Relaxed structures: I4/m Ba2CaWO6(001) on Cmc21 Sr2Nb2O7(010)

2 cells of Ba2CaWO6(001) on 3 of Sr2Nb2O7(010), with [100] along [001]; the film is strained by +0.3% and −3.6% in the plane and +1.1% along its normal. The learned potential PET-MAD placed the film on the substrate, for up to three pairs of terminations. DFT then relaxed up to 6 Å on each side of the interface, with the rest of the substrate held and the rest of the film rigid, and the same atoms of each slab alone.

The interface (20 Ba, 10 Ca, 24 Nb, 144 O, 24 Sr and 10 W atoms), relaxed in r2SCAN+rVV10:
232
Lattice="0 5.7132 0 -11.8827 0 0 0 0 60.48" pbc="T T F"
O -11.88 1.044 7.137
O -7.919 1.044 7.137
O -3.958 1.044 7.137
O -11.88 3.892 7.514
O -7.919 3.892 7.514
O -3.958 3.892 7.514
Sr -9.9 2.408 7.825
Sr -5.94 2.408 7.825
Sr -1.979 2.408 7.825
Nb -11.878 5.456 8.408
Nb -7.917 5.456 8.408
Nb -3.956 5.456 8.408
O -9.9 5.666 8.79
O -5.94 5.666 8.79
O -1.979 5.666 8.79
O -11.881 1.749 9.817
O -7.92 1.749 9.817
O -3.959 1.749 9.817
O -11.881 4.607 10.362
O -7.92 4.607 10.362
O -3.959 4.607 10.362
Nb -11.871 2.877 11.272
Nb -7.91 2.877 11.272
Nb -3.949 2.877 11.272
Sr -9.897 0.021 11.424
Sr -5.936 0.021 11.424
Sr -1.975 0.021 11.424
O -9.901 2.993 11.507
O -5.94 2.993 11.507
O -1.979 2.993 11.507
O -7.922 1.424 12.614
O -3.961 1.424 12.614
O 0 1.424 12.614
O -7.922 4.28 13.029
O -3.961 4.28 13.029
O 0 4.28 13.029
O -9.902 0.142 14.125
O -5.941 0.142 14.125
O -1.98 0.142 14.125
Sr -9.902 2.875 14.199
Sr -5.941 2.875 14.199
Sr -1.98 2.875 14.199
Nb -7.922 0.006 14.376
Nb -3.961 0.006 14.376
Nb 0 0.006 14.376
O -7.922 1.74 15.293
O -3.961 1.74 15.293
O 0 1.74 15.293
O -7.922 4.558 15.796
O -3.961 4.558 15.796
O 0 4.558 15.796
O -9.902 2.883 16.849
O -5.941 2.883 16.849
O -1.98 2.883 16.849
Nb -7.922 2.689 17.151
Nb -3.961 2.689 17.151
Nb 0 2.689 17.151
O -7.922 1.18 18.163
O -3.961 1.18 18.163
O 0 1.18 18.163
Sr -9.902 5.352 18.319
Sr -5.941 5.352 18.319
Sr -1.98 5.352 18.319
O -7.922 3.9 18.564
O -3.961 3.9 18.564
O 0 3.9 18.564
O -9.902 1.043 20.405
O -5.941 1.043 20.405
O -1.98 1.043 20.405
Sr -7.922 2.495 20.65
Sr -3.961 2.495 20.65
Sr 0 2.495 20.65
O -9.902 4.036 20.807
O -5.941 4.036 20.807
O -1.98 4.036 20.807
Nb -9.902 5.546 21.818
Nb -5.941 5.546 21.818
Nb -1.98 5.546 21.818
O -7.922 0.026 22.121
O -3.961 0.026 22.121
O 0 0.026 22.121
O -9.902 1.701 23.173
O -5.941 1.701 23.173
O -1.98 1.701 23.173
O -9.902 4.597 23.676
O -5.941 4.597 23.676
O -1.98 4.597 23.676
Nb -9.902 2.863 24.594
Nb -5.941 2.863 24.594
Nb -1.98 2.863 24.594
Sr -7.922 0.018 24.77
Sr -3.961 0.018 24.77
Sr 0 0.018 24.77
O -7.922 2.998 24.845
O -3.961 2.998 24.845
O 0 2.998 24.845
O -9.902 1.424 25.94
O -5.941 1.424 25.94
O -1.98 1.424 25.94
O -9.902 4.28 26.356
O -5.941 4.28 26.356
O -1.98 4.28 26.356
O -7.905 0.166 27.416
O -3.977 0.166 27.412
Sr -0.006 2.855 27.469
O -0.001 0.116 27.568
Sr -7.87 2.908 27.599
Sr -4.007 2.91 27.606
Nb -9.858 0.042 27.663
Nb -5.939 0.02 27.725
Nb -2.025 0.039 27.669
O -9.878 1.744 28.609
O -2.01 1.735 28.626
O -5.937 1.699 28.712
O -5.934 4.488 29.07
O -9.815 4.608 29.116
O -2.071 4.602 29.116
O -0.006 2.907 29.943
O -7.956 2.846 30.336
O -3.922 2.855 30.352
Nb -9.95 2.736 30.506
Nb -1.936 2.727 30.53
Sr -11.877 5.465 30.54
Nb -5.946 2.713 30.654
O -10.102 1.211 31.466
O -1.788 1.198 31.492
O -5.929 1.187 31.618
Sr -8.111 5.445 31.579
Sr -3.801 5.423 31.571
O -10.178 4.008 31.799
O -1.706 4.022 31.804
O -5.942 4.055 31.881
O -3.322 5.508 33.892
O -8.582 5.615 33.869
Ba -0.411 5.339 34.13
Ba -9.079 2.531 34.193
O -0.154 2.409 34.305
Ba -3.192 2.523 34.265
Ba -6.038 5.422 34.425
O -6.073 2.514 34.459
O -1.712 3.66 36.145
O -10.937 4.129 36.095
W -0.133 2.533 36.196
Ca -9.056 5.415 36.18
O -1.277 0.987 36.265
O -10.425 1.484 36.267
W -6.108 2.544 36.342
O -7.64 3.687 36.314
Ca -3.132 5.402 36.274
O -4.549 1.401 36.363
O -4.904 4.045 36.395
O -7.251 1.028 36.453
O -0.146 2.6 38.146
O -6.087 2.579 38.283
Ba -9.031 2.538 38.441
Ba -3.122 2.556 38.431
Ba -0.121 5.399 38.404
Ba -6.083 5.402 38.477
O -9.093 5.395 38.58
O -3.092 5.403 38.588
O -10.485 0.943 40.531
O -4.544 0.943 40.531
O -7.783 1.11 40.519
O -1.842 1.11 40.519
Ca -6.081 2.545 40.52
Ca -0.14 2.545 40.52
O -10.321 3.982 40.521
O -4.38 3.982 40.521
O -7.618 4.148 40.51
O -1.677 4.148 40.51
W -9.052 5.402 40.52
W -3.11 5.402 40.52
O -9.044 5.396 42.455
O -3.103 5.396 42.455
Ba -9.051 2.545 42.632
Ba -3.11 2.545 42.632
Ba -6.083 5.402 42.647
Ba -0.141 5.402 42.647
O -6.088 2.551 42.824
O -0.147 2.551 42.824
O -10.589 1.291 44.749
O -4.647 1.291 44.749
O -7.35 1.125 44.76
O -1.409 1.125 44.76
W -6.081 2.545 44.759
W -0.14 2.545 44.759
O -7.514 3.8 44.77
O -1.573 3.8 44.77
O -10.754 3.966 44.758
O -4.813 3.966 44.758
Ca -9.052 5.402 44.759
Ca -3.111 5.402 44.759
O -6.073 2.539 46.694
O -0.132 2.539 46.694
Ba -9.053 2.545 46.886
Ba -3.112 2.545 46.886
Ba -6.08 5.401 46.871
Ba -0.139 5.401 46.871
O -9.059 5.407 47.063
O -3.118 5.407 47.063
Ca -6.082 2.544 48.911
Ca -0.141 2.544 48.911
O -10.542 0.88 49.004
O -4.6 0.88 49.004
O -7.839 1.159 49.003
O -1.898 1.159 49.003
O -10.267 3.929 48.998
O -4.325 3.929 48.998
O -7.566 4.204 48.985
O -1.625 4.204 48.985
W -9.053 5.401 49.027
W -3.111 5.401 49.027
O -9.05 5.394 50.965
O -3.108 5.394 50.965
O -6.082 2.551 51.149
O -0.141 2.551 51.149
Ba -9.052 2.546 51.171
Ba -3.11 2.546 51.171
Ba -6.08 5.402 51.155
Ba -0.139 5.402 51.155
W -6.081 2.544 52.96
W -0.14 2.544 52.96
O -7.359 1.195 53.177
O -1.417 1.195 53.177
O -10.661 1.276 53.173
O -4.719 1.276 53.173
O -7.442 3.808 53.186
O -1.5 3.808 53.186
O -10.742 3.891 53.19
O -4.801 3.891 53.19
Ca -9.052 5.401 53.391
Ca -3.11 5.401 53.391

The strained slab of I4/m Ba2CaWO6(001) alone (20 Ba, 10 Ca, 60 O and 10 W atoms), relaxed in r2SCAN+rVV10:
100
Lattice="0 5.7132 0 -11.8827 0 0 0 0 33.6" pbc="T T F"
O -8.771 5.238 7.097
O -2.83 5.238 7.097
Ba -9.026 2.664 7.374
Ba -3.085 2.664 7.374
Ba -6.217 5.421 7.351
Ba -0.276 5.421 7.351
O -6.167 2.563 7.458
O -0.225 2.563 7.458
O -10.428 1.501 9.34
O -4.486 1.501 9.34
Ca -9.059 5.429 9.343
Ca -3.117 5.429 9.343
O -7.175 0.993 9.444
O -1.234 0.993 9.444
W -6.078 2.563 9.389
W -0.137 2.563 9.389
O -10.93 4.139 9.357
O -4.989 4.139 9.357
O -7.661 3.64 9.476
O -1.719 3.64 9.476
O -6.011 2.552 11.329
O -0.07 2.552 11.329
Ba -9.059 2.549 11.566
Ba -3.117 2.549 11.566
Ba -6.083 5.402 11.555
Ba -0.142 5.402 11.555
O -9.07 5.417 11.707
O -3.129 5.417 11.707
O -7.785 1.115 13.639
O -1.843 1.115 13.639
Ca -6.082 2.551 13.639
Ca -0.141 2.551 13.639
O -10.322 3.987 13.64
O -4.381 3.987 13.64
O -7.619 4.153 13.63
O -1.678 4.153 13.63
W -9.053 5.407 13.64
W -3.112 5.407 13.64
O -10.486 0.949 13.65
O -4.545 0.949 13.65
O -9.045 5.401 15.575
O -3.104 5.401 15.575
Ba -9.052 2.55 15.752
Ba -3.111 2.55 15.752
Ba -6.084 5.408 15.767
Ba -0.142 5.408 15.767
O -6.09 2.556 15.944
O -0.148 2.556 15.944
O -7.352 1.131 17.879
O -1.41 1.131 17.879
O -10.59 1.297 17.869
O -4.649 1.297 17.869
W -6.082 2.551 17.879
W -0.141 2.551 17.879
O -7.516 3.805 17.889
O -1.574 3.805 17.889
O -10.755 3.972 17.878
O -4.814 3.972 17.878
Ca -9.053 5.407 17.878
Ca -3.112 5.407 17.878
O -6.075 2.545 19.814
O -0.133 2.545 19.814
Ba -9.055 2.551 20.006
Ba -3.113 2.551 20.006
Ba -6.082 5.407 19.991
Ba -0.14 5.407 19.991
O -9.06 5.413 20.183
O -3.119 5.413 20.183
Ca -6.084 2.549 22.031
Ca -0.142 2.549 22.031
O -10.543 0.885 22.124
O -4.602 0.885 22.124
O -7.84 1.165 22.123
O -1.899 1.165 22.123
O -10.268 3.934 22.118
O -4.326 3.934 22.118
O -7.567 4.209 22.105
O -1.626 4.209 22.105
W -9.054 5.406 22.146
W -3.113 5.406 22.146
O -9.051 5.399 24.085
O -3.11 5.399 24.085
Ba -9.053 2.552 24.291
O -6.084 2.556 24.268
Ba -3.111 2.552 24.291
O -0.142 2.556 24.268
Ba -6.082 5.408 24.274
Ba -0.14 5.408 24.274
W -6.082 2.55 26.08
W -0.141 2.55 26.08
O -7.36 1.2 26.297
O -1.419 1.2 26.297
O -10.662 1.282 26.292
O -4.721 1.282 26.292
O -7.443 3.813 26.305
O -1.502 3.813 26.305
O -10.744 3.896 26.31
O -4.802 3.896 26.31
Ca -9.053 5.406 26.511
Ca -3.112 5.406 26.511

The interface (20 Ba, 10 Ca, 24 Nb, 144 O, 24 Sr and 10 W atoms), relaxed in r2SCAN+rVV10:
232
Lattice="0 5.7132 0 -11.8827 0 0 0 0 60.48" pbc="T T F"
O -11.88 1.044 7.194
O -7.919 1.044 7.194
O -3.958 1.044 7.194
O -11.88 3.892 7.571
O -7.919 3.892 7.571
O -3.958 3.892 7.571
Sr -9.9 2.408 7.883
Sr -5.94 2.408 7.883
Sr -1.979 2.408 7.883
Nb -11.878 5.456 8.465
Nb -7.917 5.456 8.465
Nb -3.956 5.456 8.465
O -9.9 5.666 8.847
O -5.94 5.666 8.847
O -1.979 5.666 8.847
O -11.881 1.749 9.874
O -7.92 1.749 9.874
O -3.959 1.749 9.874
O -11.881 4.607 10.419
O -7.92 4.607 10.419
O -3.959 4.607 10.419
Nb -11.871 2.877 11.33
Nb -7.91 2.877 11.33
Nb -3.949 2.877 11.33
Sr -9.897 0.021 11.482
Sr -5.936 0.021 11.482
Sr -1.975 0.021 11.482
O -9.901 2.993 11.564
O -5.94 2.993 11.564
O -1.979 2.993 11.564
O -7.922 1.424 12.671
O -3.961 1.424 12.671
O 0 1.424 12.671
O -7.922 4.28 13.087
O -3.961 4.28 13.087
O 0 4.28 13.087
O -9.902 0.142 14.182
O -5.941 0.142 14.182
O -1.98 0.142 14.182
Sr -9.902 2.875 14.256
Sr -5.941 2.875 14.256
Sr -1.98 2.875 14.256
Nb -7.922 0.006 14.433
Nb -3.961 0.006 14.433
Nb 0 0.006 14.433
O -7.922 1.74 15.351
O -3.961 1.74 15.351
O 0 1.74 15.351
O -7.922 4.558 15.853
O -3.961 4.558 15.853
O 0 4.558 15.853
O -9.902 2.883 16.906
O -5.941 2.883 16.906
O -1.98 2.883 16.906
Nb -7.922 2.689 17.208
Nb -3.961 2.689 17.208
Nb 0 2.689 17.208
O -7.922 1.18 18.22
O -3.961 1.18 18.22
O 0 1.18 18.22
Sr -9.902 5.352 18.376
Sr -5.941 5.352 18.376
Sr -1.98 5.352 18.376
O -7.922 3.9 18.621
O -3.961 3.9 18.621
O 0 3.9 18.621
O -9.902 1.043 20.462
O -5.941 1.043 20.462
O -1.98 1.043 20.462
Sr -7.922 2.495 20.707
Sr -3.961 2.495 20.707
Sr 0 2.495 20.707
O -9.902 4.036 20.864
O -5.941 4.036 20.864
O -1.98 4.036 20.864
Nb -9.902 5.546 21.876
Nb -5.941 5.546 21.876
Nb -1.98 5.546 21.876
O -7.922 0.026 22.178
O -3.961 0.026 22.178
O 0 0.026 22.178
O -9.902 1.701 23.23
O -5.941 1.701 23.23
O -1.98 1.701 23.23
O -9.902 4.597 23.733
O -5.941 4.597 23.733
O -1.98 4.597 23.733
Nb -9.902 2.863 24.651
Nb -5.941 2.863 24.651
Nb -1.98 2.863 24.651
Sr -7.922 0.018 24.827
Sr -3.961 0.018 24.827
Sr 0 0.018 24.827
O -7.922 2.998 24.902
O -3.961 2.998 24.902
O 0 2.998 24.902
O -9.902 1.424 25.997
O -5.941 1.424 25.997
O -1.98 1.424 25.997
O -9.902 4.28 26.413
O -5.941 4.28 26.413
O -1.98 4.28 26.413
O -7.92 0.043 27.547
O -11.881 0.178 27.502
O -3.965 0.194 27.489
Sr -11.855 2.873 27.604
Sr -7.919 2.888 27.573
Sr -3.984 2.875 27.611
Nb -1.98 0.036 27.716
Nb -9.901 0.001 27.772
Nb -5.931 0.001 27.773
O -1.975 1.747 28.63
O -9.826 1.738 28.693
O -6.022 1.731 28.699
O -2.007 4.555 29.137
O -5.739 4.547 29.182
O -10.076 4.553 29.184
O -11.859 2.638 30.208
O -3.982 2.566 30.221
O -7.919 3.127 30.361
Nb -1.975 2.679 30.539
Nb -9.88 2.64 30.594
Nb -5.95 2.638 30.603
Sr -11.865 5.467 31.144
Sr -3.969 5.507 31.148
O -9.623 1.095 31.455
O -6.239 1.106 31.486
O -1.956 1.155 31.554
O -1.992 4.013 31.725
O -10.199 3.846 32.014
O -5.616 3.848 32.009
Sr -7.92 4.965 32.098
O -3.802 5.525 33.612
O -0.141 5.482 33.613
Ca -1.946 1.324 33.839
Ca -7.875 1.433 34.087
O -6.433 5.406 34.141
O -9.394 5.466 34.131
O -0.229 2.837 34.16
O -3.621 2.879 34.159
W -10.806 4.17 34.184
W -4.969 4.17 34.191
O -6.268 2.84 34.439
O -9.446 2.893 34.413
O -11.026 4.404 36.007
O -4.738 4.415 36.01
Ba -10.842 1.356 36.127
Ba -4.918 1.353 36.142
Ba -1.949 4.126 36.089
Ba -7.887 4.234 36.195
O -1.929 1.216 36.281
O -7.881 1.29 36.363
W -1.926 1.312 38.245
O -3.451 2.475 38.214
O -0.783 2.855 38.189
O -6.366 0.161 38.296
O -0.384 0.217 38.316
W -7.874 1.342 38.271
O -9.378 2.534 38.251
O -6.662 2.827 38.258
Ca -10.861 4.206 38.304
Ca -4.89 4.202 38.306
O -3.076 5.518 38.304
O -9.08 5.572 38.321
O -7.865 1.349 40.201
O -1.923 1.349 40.201
Ba -10.845 1.355 40.393
Ba -4.903 1.355 40.393
Ba -7.871 4.211 40.378
Ba -1.93 4.211 40.378
O -10.85 4.217 40.57
O -4.909 4.217 40.57
Ca -7.872 1.355 42.505
Ca -1.931 1.355 42.505
O -6.171 2.791 42.506
O -0.23 2.791 42.506
O -9.409 2.958 42.495
O -3.468 2.958 42.495
W -10.843 4.212 42.505
W -4.902 4.212 42.505
O -6.335 5.466 42.516
O -0.394 5.466 42.516
O -9.575 5.633 42.504
O -3.633 5.633 42.504
O -10.835 4.205 44.44
O -4.894 4.205 44.44
Ba -10.842 1.354 44.617
Ba -4.901 1.354 44.617
Ba -7.874 4.212 44.632
Ba -1.933 4.212 44.632
O -7.88 1.361 44.809
O -1.938 1.361 44.809
O -6.439 0.101 46.734
O -0.497 0.101 46.734
W -7.872 1.355 46.744
W -1.931 1.355 46.744
O -6.604 2.776 46.743
O -0.662 2.776 46.743
Ca -10.843 4.212 46.744
Ca -4.902 4.212 46.744
O -9.142 5.648 46.745
O -3.2 5.648 46.745
O -9.306 2.609 46.755
O -3.364 2.609 46.755
O -7.856 1.348 48.673
O -1.914 1.348 48.673
Ba -10.845 1.359 48.827
Ba -4.904 1.359 48.827
Ba -7.868 4.214 48.821
Ba -1.927 4.214 48.821
O -10.887 4.196 49.057
O -4.946 4.196 49.057
O -9.748 0.064 50.934
O -3.807 0.064 50.934
Ca -7.856 1.348 51.042
Ca -1.914 1.348 51.042
O -5.982 2.631 51.025
O -0.041 2.631 51.025
O -9.246 3.139 50.959
O -3.305 3.139 50.959
W -10.84 4.207 50.998
W -4.899 4.207 50.998
O -6.496 5.265 51.018
O -0.554 5.265 51.018
O -10.785 4.224 52.929
O -4.844 4.224 52.929
Ba -10.678 1.347 53.04
Ba -4.736 1.347 53.04
Ba -7.876 4.194 53.006
Ba -1.935 4.194 53.006
O -8.138 1.338 53.299
O -2.196 1.338 53.299

The strained slab of I4/m Ba2CaWO6(001) alone (20 Ba, 10 Ca, 60 O and 10 W atoms), relaxed in r2SCAN+rVV10:
100
Lattice="0 5.7132 0 -11.8827 0 0 0 0 33.6" pbc="T T F"
O -3.649 5.452 7.014
O -9.544 2.984 7.089
O -6.164 2.96 7.081
O -0.268 5.428 7.139
Ca -1.934 1.305 7.16
Ca -7.877 1.393 7.16
W -4.897 4.214 7.545
O -0.281 2.837 7.575
O -3.545 2.877 7.586
W -10.841 4.2 7.572
O -6.258 5.542 7.589
O -9.525 5.57 7.575
Ba -10.846 1.342 9.443
Ba -4.911 1.36 9.419
Ba -1.934 4.132 9.411
O -10.823 4.185 9.399
O -4.874 4.233 9.382
Ba -7.862 4.282 9.407
O -1.946 1.217 9.601
O -7.879 1.481 9.601
O -6.36 0.206 11.526
W -1.933 1.318 11.544
W -7.873 1.376 11.544
O -3.447 2.486 11.539
O -0.772 2.844 11.518
O -9.034 5.566 11.52
O -0.39 0.198 11.59
O -9.41 2.499 11.616
O -6.695 2.872 11.596
Ca -10.843 4.204 11.641
Ca -4.9 4.207 11.633
O -3.1 5.531 11.612
O -7.865 1.343 13.5
O -1.923 1.343 13.5
Ba -10.845 1.349 13.692
Ba -4.903 1.349 13.692
Ba -7.871 4.205 13.678
Ba -1.93 4.205 13.678
O -10.85 4.211 13.87
O -4.909 4.211 13.87
Ca -7.872 1.349 15.804
Ca -1.931 1.349 15.804
O -6.171 2.785 15.805
O -0.23 2.785 15.805
O -9.409 2.951 15.795
O -3.468 2.951 15.795
W -10.843 4.205 15.805
W -4.902 4.205 15.805
O -6.335 5.46 15.815
O -0.394 5.46 15.815
O -9.575 5.627 15.804
O -3.633 5.627 15.804
O -10.835 4.199 17.739
O -4.894 4.199 17.739
Ba -10.842 1.348 17.917
Ba -4.901 1.348 17.917
Ba -7.874 4.206 17.931
Ba -1.933 4.206 17.931
O -7.88 1.354 18.109
O -1.938 1.354 18.109
O -6.439 0.095 20.034
O -0.497 0.095 20.034
W -7.872 1.349 20.044
W -1.931 1.349 20.044
O -6.604 2.77 20.043
O -0.662 2.77 20.043
Ca -10.843 4.206 20.043
Ca -4.902 4.206 20.043
O -9.142 5.642 20.044
O -3.2 5.642 20.044
O -9.306 2.603 20.054
O -3.364 2.603 20.054
O -7.856 1.342 21.973
O -1.914 1.342 21.973
Ba -10.845 1.353 22.127
Ba -4.904 1.353 22.127
Ba -7.868 4.208 22.12
Ba -1.927 4.208 22.12
O -10.887 4.19 22.356
O -4.946 4.19 22.356
O -9.748 0.058 24.233
O -3.807 0.058 24.233
Ca -7.856 1.342 24.342
Ca -1.914 1.342 24.342
O -5.982 2.625 24.324
O -0.041 2.625 24.324
O -9.246 3.133 24.258
O -3.305 3.133 24.258
W -10.84 4.2 24.298
W -4.899 4.2 24.298
O -6.496 5.259 24.317
O -0.554 5.259 24.317
O -10.785 4.218 26.228
O -4.844 4.218 26.228
Ba -10.678 1.341 26.339
Ba -4.736 1.341 26.339
Ba -7.876 4.188 26.305
Ba -1.935 4.188 26.305
O -8.138 1.332 26.598
O -2.196 1.332 26.598
